Relaxed point defects in SnPt (P63/mmc)

Each is one defect in a periodic cell, named by the atoms that it adds and removes. Nearby atoms may have rearranged, and its site needn't be the most stable one. Unless it was free, the lattice is the bulk crystal's, which may come from another functional.

One Pt vacancy (Pt23Sn24), relaxed in r2SCAN:
47
Lattice="8.275 0 -5.4749 -4.1375 7.1664 -5.4749 4.1375 7.1664 5.4749" pbc="T T T"
Pt 4.138 7.166 -8.242
Sn 4.156 4.769 -6.824
Sn 2.053 8.349 -6.824
Sn 6.204 8.381 -6.824
Pt 6.237 3.511 -5.473
Pt 2.069 3.583 -5.475
Pt -0.078 7.176 -5.473
Pt 4.138 7.166 -5.466
Pt 6.253 10.812 -5.473
Sn 8.27 2.314 -4.089
Sn 4.134 2.382 -4.092
Sn 6.2 5.946 -4.128
Sn -2.131 6.014 -4.089
Sn 2.05 5.99 -4.128
Sn -0.004 9.562 -4.092
Sn 4.163 9.563 -4.128
Sn 8.283 9.555 -4.092
Sn 6.273 13.171 -4.089
Pt 4.138 0 -2.737
Pt -2.069 3.583 -2.737
Pt 2.071 3.589 -2.742
Pt 6.202 3.588 -2.733
Pt 0.007 7.168 -2.733
Pt 4.138 7.166 -2.737
Pt 8.268 7.165 -2.742
Pt 2.073 10.744 -2.742
Pt 6.204 10.743 -2.733
Sn 2.002 1.162 -1.386
Sn -0.008 4.778 -1.382
Sn 8.279 4.771 -1.382
Sn 10.406 8.319 -1.386
Sn 0.005 12.018 -1.386
Sn 4.141 11.951 -1.382
Sn 4.112 4.77 -1.347
Sn 6.225 8.343 -1.347
Sn 2.075 8.386 -1.347
Pt 2.022 3.52 -0.002
Pt 6.206 3.583 0
Pt 0 7.166 0
Pt 4.138 7.166 -0.009
Pt 8.353 7.157 -0.002
Pt 2.038 10.822 -0.002
Sn 2.071 5.952 1.349
Sn 6.222 5.984 1.349
Sn 4.119 9.563 1.349
Pt 2.069 3.583 2.737
Pt 4.138 7.166 2.768

One Sn vacancy (Pt24Sn23), relaxed in r2SCAN:
47
Lattice="8.275 0 -5.4749 -4.1375 7.1664 -5.4749 4.1375 7.1664 5.4749" pbc="T T T"
Pt 4.134 7.12 -8.231
Sn 2.102 8.376 -6.92
Sn 6.177 8.382 -6.92
Sn 4.15 4.785 -6.844
Pt 6.164 3.603 -5.457
Pt 0.042 7.17 -5.482
Pt 4.152 7.171 -5.476
Pt 8.251 7.201 -5.482
Pt 2.065 10.735 -5.476
Pt 6.195 10.76 -5.476
Pt 8.279 14.287 -5.457
Sn 4.145 2.365 -4.104
Sn -2.052 5.991 -4.104
Sn 2.085 5.962 -4.106
Sn 6.231 5.977 -4.108
Sn -0.008 9.531 -4.108
Sn 4.138 9.555 -4.115
Sn 8.275 9.574 -4.106
Sn 6.189 13.157 -4.108
Pt 6.168 3.609 -2.756
Pt -2.058 3.594 -2.737
Pt 2.072 3.568 -2.737
Pt 0.018 7.128 -2.731
Pt 4.152 7.161 -2.735
Pt 8.299 7.201 -2.731
Pt 2.057 10.739 -2.735
Pt 6.203 10.765 -2.735
Sn 8.271 4.742 -1.445
Sn 4.138 4.763 -1.369
Sn 2.066 8.359 -1.369
Sn 6.209 8.359 -1.369
Sn 4.138 11.947 -1.369
Sn -0.013 11.951 -1.369
Sn 2.036 1.209 -1.293
Sn 0.004 4.742 -1.293
Sn 10.373 8.382 -1.293
Pt 2.107 3.609 0.018
Pt 8.257 7.128 -0.007
Pt 4.123 7.161 -0.002
Pt 6.218 10.739 -0.002
Pt 2.072 10.765 -0.002
Sn 2.044 5.977 1.37
Sn 6.19 5.962 1.369
Sn 4.138 9.555 1.378
Pt 2.111 3.603 2.719
Pt 4.123 7.171 2.738
Pt 8.233 7.17 2.744
